Relaxed surfaces of Zr6FeTe2 (P-62m)

Miller indices refer to the conventional cell with roughly a = 7.8 Å, c = 3.6 Å. A slab's termination, or an adsorbate's site, needn't be the most stable one. Unless it was free, the lattice is the bulk crystal's, which may come from another functional.

A (10-10) slab (4 Fe, 8 Te and 24 Zr atoms, net moment 1.6 μB), relaxed in r2SCAN:
36
Lattice="3.68 0 0 0 7.7699 0 0 0 40.6465" pbc="T T F"
Zr 0 5.497 7.889
Te 1.84 0.051 7.963
Zr 1.84 2.957 8.635
Fe 0 3.864 10.081
Zr 0 0.683 10.29
Zr 1.84 5.773 10.291
Zr 1.84 2.943 11.82
Te 1.84 0.01 12.52
Zr 0 5.46 12.976
Zr 0 1.595 14.224
Te 1.84 3.885 14.705
Zr 1.84 6.83 15.36
Fe 0 0.017 17.015
Zr 1.84 1.856 16.953
Zr 0 4.59 16.951
Zr 1.84 6.82 18.569
Te 1.84 3.866 19.202
Zr 0 1.563 19.701
Zr 0 5.448 20.945
Te 1.84 7.751 21.445
Zr 1.84 2.935 22.078
Fe 0 3.902 23.631
Zr 0 0.705 23.696
Zr 1.84 5.741 23.693
Zr 1.84 2.945 25.287
Te 1.84 0 25.941
Zr 0 5.48 26.422
Zr 0 1.575 27.671
Te 1.84 3.895 28.127
Zr 1.84 6.828 28.826
Zr 1.84 1.888 30.355
Zr 0 4.568 30.357
Fe 0 7.749 30.565
Zr 1.84 6.842 32.012
Te 1.84 3.936 32.683
Zr 0 1.612 32.758

A (10-10) slab with F added as an adsorbate (1 F, 8 Fe, 16 Te and 48 Zr atoms, net moment 7.3 μB), relaxed in r2SCAN with the first 36 atoms held:
73
Lattice="7.36 0 0 0 7.7699 0 0 0 40.6465" pbc="T T F"
Zr 0 5.497 6.639
Zr 3.68 5.497 6.639
Te 1.84 0.051 6.713
Te 5.52 0.051 6.713
Zr 1.84 2.957 7.385
Zr 5.52 2.957 7.385
Fe 0 3.864 8.831
Fe 3.68 3.864 8.831
Zr 0 0.683 9.04
Zr 3.68 0.683 9.04
Zr 1.84 5.773 9.041
Zr 5.52 5.773 9.041
Zr 1.84 2.943 10.57
Zr 5.52 2.943 10.57
Te 1.84 0.01 11.27
Te 5.52 0.01 11.27
Zr 0 5.46 11.726
Zr 3.68 5.46 11.726
Zr 0 1.595 12.974
Zr 3.68 1.595 12.974
Te 1.84 3.885 13.455
Te 5.52 3.885 13.455
Zr 1.84 6.83 14.11
Zr 5.52 6.83 14.11
Zr 1.84 1.856 15.703
Zr 5.52 1.856 15.703
Zr 0 4.59 15.701
Zr 3.68 4.59 15.701
Fe 0 0.017 15.765
Fe 3.68 0.017 15.765
Zr 1.84 6.82 17.319
Zr 5.52 6.82 17.319
Te 1.84 3.866 17.952
Te 5.52 3.866 17.952
Zr 0 1.563 18.451
Zr 3.68 1.563 18.451
Zr 0 5.448 19.695
Zr 3.68 5.448 19.695
Te 1.84 7.751 20.195
Te 5.52 7.751 20.195
Zr 1.839 2.935 20.825
Zr 5.52 2.934 20.827
Zr 0 0.704 22.447
Zr 3.679 0.704 22.448
Fe 3.68 3.905 22.379
Fe 7.359 3.905 22.38
Zr 1.84 5.743 22.443
Zr 5.52 5.743 22.445
Zr 1.839 2.94 24.032
Zr 5.52 2.942 24.038
Te 1.839 7.766 24.696
Te 5.52 7.768 24.696
Zr -0.001 5.482 25.173
Zr 3.679 5.482 25.173
Zr 3.68 1.579 26.417
Zr 7.359 1.579 26.419
Te 1.839 3.9 26.857
Te 5.519 3.897 26.873
Zr 1.839 6.822 27.588
Zr 5.519 6.84 27.595
Zr 1.841 1.922 29.075
Zr 5.518 1.851 29.084
Zr 0.009 4.562 29.092
Zr 3.669 4.563 29.092
Fe 0.081 0.005 29.368
Fe 3.597 -0.001 29.364
Zr 5.521 6.84 30.694
Zr 1.838 6.794 30.844
Te 1.839 3.943 31.423
Te 5.519 3.897 31.397
Zr 0.027 1.59 31.51
Zr 3.652 1.59 31.51
F 1.835 0.539 32.505

A (10-10) slab with F added as an adsorbate (1 F, 8 Fe, 16 Te and 48 Zr atoms, net moment 4.4 μB), relaxed in r2SCAN with the first 36 atoms held:
73
Lattice="7.36 0 0 0 7.7699 0 0 0 40.6465" pbc="T T F"
Zr 0 5.497 6.639
Zr 3.68 5.497 6.639
Te 1.84 0.051 6.713
Te 5.52 0.051 6.713
Zr 1.84 2.957 7.385
Zr 5.52 2.957 7.385
Fe 0 3.864 8.831
Fe 3.68 3.864 8.831
Zr 0 0.683 9.04
Zr 3.68 0.683 9.04
Zr 1.84 5.773 9.041
Zr 5.52 5.773 9.041
Zr 1.84 2.943 10.57
Zr 5.52 2.943 10.57
Te 1.84 0.01 11.27
Te 5.52 0.01 11.27
Zr 0 5.46 11.726
Zr 3.68 5.46 11.726
Zr 0 1.595 12.974
Zr 3.68 1.595 12.974
Te 1.84 3.885 13.455
Te 5.52 3.885 13.455
Zr 1.84 6.83 14.11
Zr 5.52 6.83 14.11
Zr 1.84 1.856 15.703
Zr 5.52 1.856 15.703
Zr 0 4.59 15.701
Zr 3.68 4.59 15.701
Fe 0 0.017 15.765
Fe 3.68 0.017 15.765
Zr 1.84 6.82 17.319
Zr 5.52 6.82 17.319
Te 1.84 3.866 17.952
Te 5.52 3.866 17.952
Zr 0 1.563 18.451
Zr 3.68 1.563 18.451
Zr 0 5.449 19.694
Zr 3.68 5.448 19.695
Te 1.841 7.75 20.194
Te 5.519 7.751 20.194
Zr 1.837 2.934 20.827
Zr 5.523 2.934 20.827
Zr 0.001 0.708 22.437
Zr 3.679 0.711 22.443
Fe 0 3.907 22.385
Fe 3.679 3.902 22.383
Zr 1.84 5.742 22.443
Zr 5.521 5.742 22.442
Zr 1.833 2.947 24.042
Zr 5.528 2.946 24.04
Te 1.835 7.768 24.685
Te 5.524 7.768 24.682
Zr 0.002 5.477 25.172
Zr 3.68 5.476 25.173
Zr 3.679 1.562 26.397
Zr 7.359 1.581 26.438
Te 1.837 3.891 26.895
Te 5.519 3.887 26.892
Zr 1.804 6.843 27.57
Zr 5.571 6.831 27.554
Zr 1.928 1.874 29.135
Zr 5.409 1.892 29.144
Zr 7.351 4.616 29.117
Zr 3.678 4.654 29.095
Fe 3.705 7.629 29.105
Fe 7.302 0.078 29.415
Zr 1.949 6.932 30.826
Zr 5.384 6.925 30.876
Te 1.845 3.99 31.419
Te 5.493 3.984 31.437
Zr 7.35 1.624 31.467
Zr 3.663 1.69 31.651
F 3.651 7.398 32.366

A (10-10) slab (8 Fe, 16 Te and 48 Zr atoms, net moment 3.9 μB), relaxed in r2SCAN with the first 36 atoms held:
72
Lattice="7.36 0 0 0 7.7699 0 0 0 40.6465" pbc="T T F"
Zr 0 5.497 6.639
Zr 3.68 5.497 6.639
Te 1.84 0.051 6.713
Te 5.52 0.051 6.713
Zr 1.84 2.957 7.385
Zr 5.52 2.957 7.385
Fe 0 3.864 8.831
Fe 3.68 3.864 8.831
Zr 0 0.683 9.04
Zr 3.68 0.683 9.04
Zr 1.84 5.773 9.041
Zr 5.52 5.773 9.041
Zr 1.84 2.943 10.57
Zr 5.52 2.943 10.57
Te 1.84 0.01 11.27
Te 5.52 0.01 11.27
Zr 0 5.46 11.726
Zr 3.68 5.46 11.726
Zr 0 1.595 12.974
Zr 3.68 1.595 12.974
Te 1.84 3.885 13.455
Te 5.52 3.885 13.455
Zr 1.84 6.83 14.11
Zr 5.52 6.83 14.11
Zr 1.84 1.856 15.703
Zr 5.52 1.856 15.703
Zr 0 4.59 15.701
Zr 3.68 4.59 15.701
Fe 0 0.017 15.765
Fe 3.68 0.017 15.765
Zr 1.84 6.82 17.319
Zr 5.52 6.82 17.319
Te 1.84 3.866 17.952
Te 5.52 3.866 17.952
Zr 0 1.563 18.451
Zr 3.68 1.563 18.451
Zr 0 5.448 19.695
Zr 3.68 5.448 19.695
Te 1.84 7.751 20.194
Te 5.52 7.751 20.194
Zr 1.84 2.934 20.826
Zr 5.519 2.934 20.826
Zr 0 0.706 22.445
Zr 3.68 0.704 22.445
Fe 0.001 3.901 22.381
Fe 3.679 3.902 22.382
Zr 1.839 5.742 22.443
Zr 5.52 5.742 22.443
Zr 1.84 2.944 24.039
Zr 5.52 2.944 24.039
Te 1.839 -0.001 24.692
Te 5.52 7.769 24.692
Zr 0 5.48 25.171
Zr 3.679 5.481 25.172
Zr 0 1.575 26.421
Zr 3.679 1.575 26.421
Te 1.84 3.894 26.876
Te 5.519 3.896 26.877
Zr 1.84 6.828 27.574
Zr 5.519 6.83 27.578
Zr 1.839 1.889 29.106
Zr 5.519 1.884 29.103
Zr 0.001 4.571 29.104
Zr 3.677 4.571 29.104
Fe 0.006 7.746 29.316
Fe 3.671 7.747 29.318
Zr 1.839 6.847 30.772
Zr 5.519 6.851 30.76
Te 1.839 3.938 31.432
Te 5.519 3.939 31.425
Zr -0.001 1.613 31.508
Zr 3.679 1.613 31.511

A (11-20) slab (8 Fe, 16 Te and 48 Zr atoms, net moment 5.7 μB), relaxed in r2SCAN with the first 28 atoms held:
72
Lattice="3.68 0 0 0 26.8881 0 0 0 29.4605" pbc="T T F"
Te 1.84 2.247 12.336
Te 1.84 11.205 12.314
Te 1.84 15.691 12.336
Te 1.84 24.649 12.314
Fe 0 6.783 12.352
Fe 0 20.227 12.352
Zr 0 0.006 13.046
Zr 0 13.45 13.046
Zr 0 3.981 13.919
Zr 0 9.462 13.895
Zr 0 17.425 13.919
Zr 0 22.906 13.895
Zr 1.84 6.712 14.191
Zr 1.84 20.156 14.191
Zr 1.84 1.61 15.286
Zr 1.84 11.837 15.27
Zr 1.84 15.054 15.286
Zr 1.84 25.281 15.27
Te 1.84 4.475 16.221
Te 1.84 8.961 16.199
Fe 0 13.384 16.237
Te 1.84 17.919 16.221
Te 1.84 22.405 16.199
Fe 0 26.828 16.237
Zr 0 6.716 16.931
Zr 0 20.16 16.931
Zr 0 10.704 17.78
Zr 0 24.148 17.78
Zr 1.84 1.592 7.647
Zr 1.84 11.876 7.64
Zr 1.84 15.036 7.647
Zr 1.84 25.32 7.64
Fe 0 0.011 8.321
Fe 0 13.455 8.321
Te 1.84 4.534 8.403
Te 1.84 8.926 8.384
Te 1.84 17.978 8.403
Te 1.84 22.37 8.384
Zr 0 6.727 9.362
Zr 0 20.172 9.362
Zr 0 2.756 10.033
Zr 0 10.707 10.011
Zr 0 16.2 10.033
Zr 0 24.152 10.011
Zr 1.84 0.009 10.3
Zr 1.84 13.453 10.3
Zr 1.84 5.12 11.41
Zr 1.84 8.346 11.396
Zr 1.84 18.564 11.41
Zr 1.84 21.79 11.396
Zr 0 2.74 17.79
Zr 0 16.184 17.79
Zr 1.84 13.439 18.105
Zr 1.84 26.883 18.105
Zr 1.84 8.313 19.119
Zr 1.84 21.757 19.119
Zr 1.84 5.112 19.195
Zr 1.84 18.556 19.195
Te 1.84 2.225 20.167
Te 1.84 11.176 20.152
Te 1.84 15.669 20.167
Te 1.84 24.62 20.152
Fe 0 6.851 20.37
Fe 0 20.295 20.37
Zr 0 13.421 20.483
Zr 0 26.865 20.483
Zr 0 9.191 21.38
Zr 0 22.635 21.38
Zr 0 4.118 21.457
Zr 0 17.563 21.457
Zr 1.84 6.547 22.041
Zr 1.84 19.991 22.041

A (21-30) slab (8 Fe, 16 Te and 48 Zr atoms, net moment 4.3 μB), relaxed in r2SCAN with the first 24 atoms held:
72
Lattice="3.68 0 0 0 41.0963 0 0 0 25.9284" pbc="T T F"
Zr 0 16.19 11.072
Zr 0 36.738 11.072
Te 1.84 8.81 11.281
Te 1.84 29.358 11.281
Fe 0 13.27 12.089
Fe 0 33.818 12.089
Zr 0 3.485 12.584
Zr 0 24.033 12.584
Zr 1.84 11.457 12.73
Zr 0 19.941 12.675
Zr 1.84 32.005 12.73
Zr 0 40.489 12.675
Zr 1.84 6.228 12.836
Zr 1.84 26.776 12.836
Te 1.84 17.604 12.958
Te 1.84 38.152 12.958
Zr 1.84 14.614 13.345
Zr 1.84 35.162 13.345
Zr 0 8.872 13.629
Zr 0 29.42 13.629
Te 1.84 1.462 13.802
Te 1.84 22.01 13.802
Fe 0 5.855 14.722
Fe 0 26.403 14.722
Zr 1.84 0.439 7.75
Zr 1.84 20.987 7.75
Zr 0 18.284 7.879
Zr 0 38.832 7.879
Zr 0 2.767 8.748
Te 1.84 16.07 8.691
Zr 0 23.315 8.748
Te 1.84 36.618 8.691
Fe 0 20.438 9.337
Fe 0 40.986 9.337
Zr 1.84 18.771 10.221
Zr 1.84 39.319 10.221
Zr 0 10.911 10.317
Zr 1.84 13.495 10.277
Zr 0 31.459 10.317
Zr 1.84 34.043 10.277
Te 1.84 4.417 10.362
Te 1.84 24.965 10.362
Zr 0 6.682 10.498
Zr 0 27.231 10.498
Zr 1.84 1.396 10.777
Zr 1.84 21.944 10.777
Zr 0 12.635 15.038
Zr 0 33.183 15.038
Zr 0 16.659 15.116
Zr 0 37.207 15.116
Zr 1.84 4.032 15.243
Zr 1.84 24.58 15.243
Zr 1.84 19.408 15.366
Zr 1.84 39.956 15.366
Te 1.84 10.294 15.571
Te 1.84 30.842 15.571
Zr 1.84 7.248 15.874
Zr 1.84 27.796 15.874
Zr 0 1.481 16.151
Zr 0 22.029 16.151
Te 1.84 14.603 16.399
Te 1.84 35.151 16.399
Fe 0 19.017 17.31
Fe 0 39.565 17.31
Zr 0 5.081 17.396
Zr 0 25.63 17.396
Zr 1.84 17.338 17.672
Zr 1.84 37.886 17.672
Te 1.84 2.85 18.124
Te 1.84 23.398 18.124
Zr 1.84 20.403 18.297
Zr 1.84 40.951 18.297
